Relaxed surfaces of KV3O7 (Pmmn)

Miller indices refer to the conventional cell with roughly a = 5.3 Å, b = 10.5 Å, c = 5.8 Å. A slab's termination, or an adsorbate's site, needn't be the most stable one. Unless it was free, the lattice is the bulk crystal's, which may come from another functional.

A (141) slab (12 K, 84 O and 36 V atoms, net moment 1.9 μB), relaxed in r2SCAN with the first 51 atoms held:
132
Lattice="7.7732 0 0 1.6623 18.8052 0 0 0 29.7108" pbc="T T F"
O 6.774 9.754 12.168
O 6.846 16.139 12.298
V 6.421 17.99 12.307
V 5.59 8.801 12.621
O 2.662 18.342 12.721
V 0.482 3.344 12.904
K 4.244 3.286 12.944
O 5.018 12.61 12.997
O 3.626 0.496 13.192
O 4.147 9.838 13.233
O 7.928 5.243 13.26
O 8.449 14.585 13.301
O 7.058 2.471 13.497
K 7.831 11.795 13.55
V 3.82 11.738 13.589
O 3.303 15.545 13.772
V 6.485 6.28 13.873
V 7.317 15.896 14.187
O 6.891 17.747 14.196
O 1.758 3.737 14.334
O 5.302 5.327 14.326
O 6.015 8.126 14.344
O 2.472 6.536 14.352
O 2.544 12.921 14.482
V 2.119 14.772 14.491
V 1.288 5.583 14.805
O 6.133 15.123 14.906
V 3.953 0.125 15.089
K 7.715 0.068 15.128
O 8.489 9.392 15.181
O 3.626 2.025 15.445
O 7.618 6.62 15.418
O 8.759 16.083 15.377
O 4.147 11.367 15.486
K 3.529 8.577 15.735
O 4.418 18.058 15.681
V 7.291 8.519 15.774
O 6.774 12.327 15.957
V 2.183 3.062 16.057
V 3.014 12.678 16.372
O 2.589 14.529 16.381
O 5.229 0.518 16.518
O 0.999 2.109 16.511
O 5.943 3.318 16.537
O 1.713 4.908 16.529
O 6.015 9.702 16.667
V 5.59 11.554 16.676
V 4.759 2.364 16.99
O 1.831 11.905 17.09
K 5.075 15.654 17.313
V 9.086 15.712 17.274
O 6.518 13.873 7.78
O 7.513 16.443 7.894
V 6.349 15.475 8.427
O 4.825 16.4 8.608
O 4.183 0.283 8.702
O 7.804 8.739 8.803
V 1.098 9.981 8.792
O 7.367 2.584 8.9
K 5.281 9.806 8.896
O 8.372 11.709 8.86
K 8.468 18.677 9.05
O 2.38 3.297 9.319
V 4.689 18.153 9.261
V 7.034 12.993 9.454
O 5.97 5.431 9.673
O 2.585 10.144 9.839
O 3.128 13.081 9.786
V 6.494 3.689 9.92
O 5.805 12.085 9.918
O 1.644 0.519 10.011
V 1.243 2.484 10.051
O 6.766 14.868 10.058
V 2.039 12.073 10.344
O 5.3 2.892 10.613
K 0.864 6.507 10.782
V 4.905 6.465 10.776
O 8.315 13.141 10.922
O 1.621 15.846 10.854
O 4.481 8.419 11.04
O 7.861 3.819 11.052
O 4.977 17.817 11.096
O 3.582 5.72 11.292
K 4.274 14.993 11.356
V 8.159 15.011 11.426
O 7.597 18.766 11.576
V 2.98 9.533 11.682
V 2.144 0.332 11.959
O 1.729 2.18 11.955
O 6.102 6.947 12.133
O 1.772 8.585 12.107
O 2.562 11.4 12.093
O 4.203 6.232 17.202
O 3.298 3.411 17.587
O 4.465 12.896 17.557
O 7.679 8.159 17.7
V 3.041 5.343 17.845
O 8.817 17.591 17.757
K 7.039 5.385 17.867
O 7.885 14.853 17.878
O 2.483 9.048 18.275
V 7.333 18.64 18.294
V 6.509 9.522 18.553
O 6.044 11.346 18.643
O 2.661 15.979 18.64
O 5.167 1.693 18.745
O 6.165 17.658 18.737
O 1.775 6.424 18.829
O 1.697 0.043 18.945
V 1.302 8.299 19.012
O 5.379 8.692 19.264
V 2.183 17.857 19.341
V 4.676 12.615 19.405
O 7.629 2.92 19.552
O 7.937 9.598 19.644
K 8.65 12.196 19.556
O 3.523 4.918 19.672
O 6.82 0.207 19.88
K 2.511 2.297 19.975
O 3.512 11.694 19.96
O 4.539 14.357 20.048
V 6.377 2.097 20.115
O 6.084 5.686 20.329
V 3.031 15.339 20.258
V 2.333 6.191 20.732
O 1.85 14.363 20.725
O 1.847 7.863 20.757
V 4.821 4.896 20.891
O 2.789 16.918 20.943
O 5.222 3.177 21.16
O 1.189 5.277 21.326
O 3.782 5.909 21.884

A (130) slab (16 K, 112 O and 48 V atoms), relaxed in r2SCAN with the first 76 atoms held:
176
Lattice="11.5999 0 0 -5.6976 18.8717 0 0 0 26.8862" pbc="T T F"
V -0.586 4.116 11.613
V 5.214 4.116 11.613
V 0.654 13.603 11.579
V 6.454 13.603 11.579
O 3.636 4.222 11.735
O 9.436 4.222 11.735
O 0.122 5.876 11.688
O 5.922 5.876 11.688
O -3.568 13.677 11.723
O 2.232 13.677 11.723
O -0.071 15.331 11.726
O 5.729 15.331 11.726
O -2.1 7.682 12.162
V -0.504 7.664 12.174
O 3.7 7.682 12.162
V 5.296 7.664 12.174
O -3.598 17.101 12.174
V 0.606 17.118 12.162
O 2.202 17.101 12.174
V 6.406 17.118 12.162
O 5.677 0.034 12.648
O 11.477 0.034 12.648
O 2.164 1.688 12.601
O 7.964 1.688 12.601
O 0.174 9.451 12.61
O 5.974 9.451 12.61
O -2.13 11.106 12.613
O 3.67 11.106 12.613
V 0.586 1.795 12.723
V 6.386 1.795 12.723
V -0.552 11.179 12.758
V 5.248 11.179 12.758
O -0.054 13.015 13.239
O 5.746 13.015 13.239
O 0.14 3.607 13.271
O 5.939 3.607 13.271
K 2.24 5.531 13.615
K 8.04 5.531 13.615
K -2.172 14.931 13.639
K 3.628 14.931 13.639
O 0.122 7.447 14.014
O 5.922 7.447 14.014
O -0.071 16.854 13.983
O 5.729 16.854 13.983
V 0.62 9.283 14.496
V 6.42 9.283 14.496
V -0.518 18.667 14.531
V 5.282 18.667 14.531
O 0.088 1.556 14.606
O 5.888 1.556 14.606
O 2.198 9.356 14.64
O 7.998 9.356 14.64
O -0.105 11.011 14.644
O 5.695 11.011 14.644
O -2.096 18.773 14.653
O 3.704 18.773 14.653
V -0.538 3.344 15.092
V 5.262 3.344 15.092
O 3.666 3.361 15.08
O 9.466 3.361 15.08
O -3.632 12.78 15.091
V 0.572 12.797 15.08
O 2.168 12.78 15.091
V 6.372 12.797 15.08
O 0.14 5.131 15.527
O 5.939 5.131 15.527
O 3.636 6.785 15.531
O 9.436 6.785 15.531
O -3.568 16.24 15.518
O 2.232 16.24 15.518
O -0.054 14.586 15.566
O 5.746 14.586 15.566
V 0.654 16.346 15.64
V 6.454 16.346 15.64
V -0.586 6.859 15.675
V 5.214 6.859 15.675
K 3.568 4.641 8.128
K 9.368 4.641 8.128
O -0.188 6.997 8.104
O 5.612 6.997 8.104
K -3.512 14.297 8.058
K 2.288 14.297 8.058
O 0.244 16.231 8.263
O 6.044 16.231 8.263
O -0.125 0.911 8.585
O 5.675 0.911 8.585
O 0.139 10.25 8.574
O 5.939 10.25 8.574
V -0.539 8.562 8.816
V 5.261 8.562 8.816
V -5.11 18.055 8.774
O -3.51 18.096 8.765
V 0.69 18.055 8.774
O 2.29 18.096 8.765
O -2.126 8.73 8.888
O 3.674 8.729 8.888
O 2.122 2.611 9.091
O 7.922 2.611 9.091
O -2.034 12.076 9.058
O 3.766 12.076 9.058
V 0.525 2.434 9.314
V 6.325 2.434 9.314
V -0.458 11.849 9.305
V 5.342 11.849 9.305
O -0.108 4.316 9.642
O 5.692 4.316 9.642
O 2.153 6.109 9.59
O 7.953 6.109 9.59
O 0.19 13.749 9.607
O 5.989 13.749 9.607
O -2.021 15.501 9.646
O 3.778 15.501 9.646
V 0.572 6.166 9.773
V 6.373 6.166 9.773
V -0.432 15.546 9.778
V 5.368 15.547 9.778
O 0.115 8.038 10.378
O 5.915 8.038 10.378
O -0.026 17.389 10.375
O 5.774 17.389 10.375
K 3.552 0.338 10.775
K 9.352 0.338 10.775
K 2.268 9.825 10.831
K 8.068 9.825 10.831
O -0.141 2.288 11.064
O 5.659 2.288 11.064
O 0.143 11.739 11.057
O 5.943 11.739 11.057
O -0.117 8.722 16.164
O 5.683 8.722 16.164
O 0.236 18.174 16.197
O 6.036 18.174 16.197
K 2.262 1.224 16.495
K 8.062 1.224 16.495
K -2.248 10.631 16.497
K 3.551 10.631 16.497
O 0.135 3.032 16.844
O 5.935 3.032 16.844
O -0.126 12.49 16.837
O 5.673 12.49 16.837
V 0.567 4.963 17.487
O 2.13 5.027 17.536
V 6.367 4.963 17.487
O 7.93 5.027 17.536
V -0.518 14.414 17.497
V 5.282 14.413 17.497
O -2.081 14.488 17.536
O 3.719 14.488 17.536
O -0.066 6.714 17.631
O 5.734 6.714 17.631
O 0.102 16.135 17.622
O 5.901 16.135 17.622
V 0.479 8.599 17.939
V 6.279 8.599 17.939
O 2.06 8.652 17.925
O 7.86 8.652 17.925
O -1.977 18.1 17.943
O 3.823 18.1 17.942
V -0.394 18.058 17.964
V 5.405 18.058 17.964
O 3.744 2.401 18.392
O 9.544 2.401 18.392
V -0.464 2.486 18.429
V 5.336 2.486 18.429
O 2.057 11.819 18.372
O 7.857 11.819 18.372
V 0.467 11.916 18.41
V 6.267 11.916 18.41
O 0.178 0.816 18.63
O 5.978 0.816 18.63
O -0.188 10.27 18.589
O 5.612 10.27 18.589
O -0.044 13.502 19.048
O 5.756 13.502 19.048
O 0.058 4.039 19.07
O 5.858 4.039 19.07

A (021) slab (12 K, 84 O and 36 V atoms), relaxed in r2SCAN with the first 52 atoms held:
132
Lattice="10.4267 0 0 -0.0759 15.6874 0 0 0 26.8123" pbc="T T F"
V 3.896 2.169 11.097
V 9.109 2.169 11.097
O 3.897 6.473 11.223
O 9.111 6.473 11.223
O 1.278 4.925 11.685
O 6.491 4.925 11.685
V 1.279 9.23 11.81
V 6.493 9.23 11.81
O 1.24 13.241 12.203
O 6.453 13.241 12.203
O 0.038 10.641 12.366
O 2.485 10.644 12.421
O 5.251 10.641 12.366
O 7.699 10.644 12.421
O 2.69 2.645 12.562
O 5.137 2.59 12.555
O 7.903 2.645 12.562
O 10.351 2.59 12.555
V 1.268 3.867 12.866
V 6.482 3.867 12.866
O 1.269 8.05 12.885
O 6.482 8.05 12.885
K 1.339 0.128 12.956
K 6.552 0.128 12.956
V 1.23 11.966 13.146
V 6.444 11.966 13.146
V 3.907 10.832 13.666
V 9.121 10.832 13.666
V 3.945 3.244 13.947
V 9.158 3.244 13.947
K 3.874 6.983 13.856
K 9.088 6.983 13.856
O 3.868 14.748 13.928
O 9.082 14.748 13.928
O 0.076 4.52 14.258
O 2.523 4.465 14.25
O 5.289 4.52 14.258
O 7.737 4.465 14.25
O 2.652 12.154 14.391
O 5.099 12.156 14.446
O 7.865 12.154 14.391
O 10.313 12.156 14.446
O 3.897 9.557 14.609
O 9.111 9.557 14.609
V 3.858 13.568 15.002
V 9.071 13.568 15.002
O 3.935 2.185 15.128
O 9.149 2.185 15.128
O 1.316 0.637 15.589
O 6.529 0.637 15.589
V 1.317 4.941 15.715
V 6.531 4.941 15.715
O 1.291 9.129 7.805
O 6.504 9.128 7.805
V 1.227 13.717 8.099
V 6.441 13.717 8.099
O 1.286 1.892 8.262
O 6.5 1.892 8.262
O -0.071 14.818 8.548
O 5.142 14.818 8.548
O 2.514 14.86 8.502
O 7.728 14.86 8.502
O 1.239 12.23 8.72
O 6.452 12.23 8.719
O -0.032 6.911 8.821
O 2.621 6.918 8.817
O 5.181 6.911 8.821
O 7.834 6.918 8.817
V 1.29 8.101 9.014
V 6.503 8.101 9.014
K 1.299 4.486 9.066
K 6.512 4.486 9.066
V 1.296 0.61 9.206
V 6.509 0.61 9.206
V 3.81 15.081 9.941
V 9.023 15.081 9.941
O 3.897 3.336 10.003
O 9.111 3.336 10.003
V 3.898 7.474 9.996
V 9.111 7.474 9.996
K 3.862 11.233 9.956
K 9.075 11.233 9.956
O 0.037 8.801 10.356
O 2.535 8.795 10.371
O 5.251 8.801 10.356
O 7.748 8.795 10.371
O 5.126 0.736 10.528
O 10.339 0.736 10.528
O 2.655 0.755 10.547
O 7.868 0.755 10.547
O 3.8 13.767 10.852
O 9.013 13.767 10.852
O 1.337 9.03 15.96
O 6.551 9.03 15.961
O 0.087 6.375 16.285
O 2.558 6.356 16.266
O 5.301 6.375 16.285
O 7.772 6.356 16.266
O 2.603 14.003 16.441
O 7.816 14.003 16.441
O 5.1 13.997 16.457
O 10.314 13.997 16.457
O 1.316 3.774 16.809
O 6.529 3.774 16.809
V 1.24 15.323 16.816
V 6.453 15.323 16.816
V 1.328 7.717 16.871
V 6.541 7.717 16.871
K 1.276 11.565 16.857
K 6.489 11.565 16.857
V 3.917 6.5 17.607
V 9.131 6.5 17.607
K 3.914 2.624 17.747
K 9.127 2.624 17.747
V 3.847 14.697 17.798
V 9.061 14.697 17.798
O 0.032 0.199 17.991
O 2.592 0.192 17.995
O 5.246 0.2 17.991
O 7.806 0.192 17.995
O 3.898 10.568 18.093
O 9.112 10.568 18.093
O 2.623 7.937 18.31
O 7.837 7.937 18.31
O -0.005 7.979 18.264
O 5.208 7.979 18.264
O 3.927 5.219 18.55
O 9.14 5.219 18.55
V 3.91 9.08 18.713
V 9.124 9.081 18.713
O 3.846 13.669 19.008
O 9.06 13.669 19.007
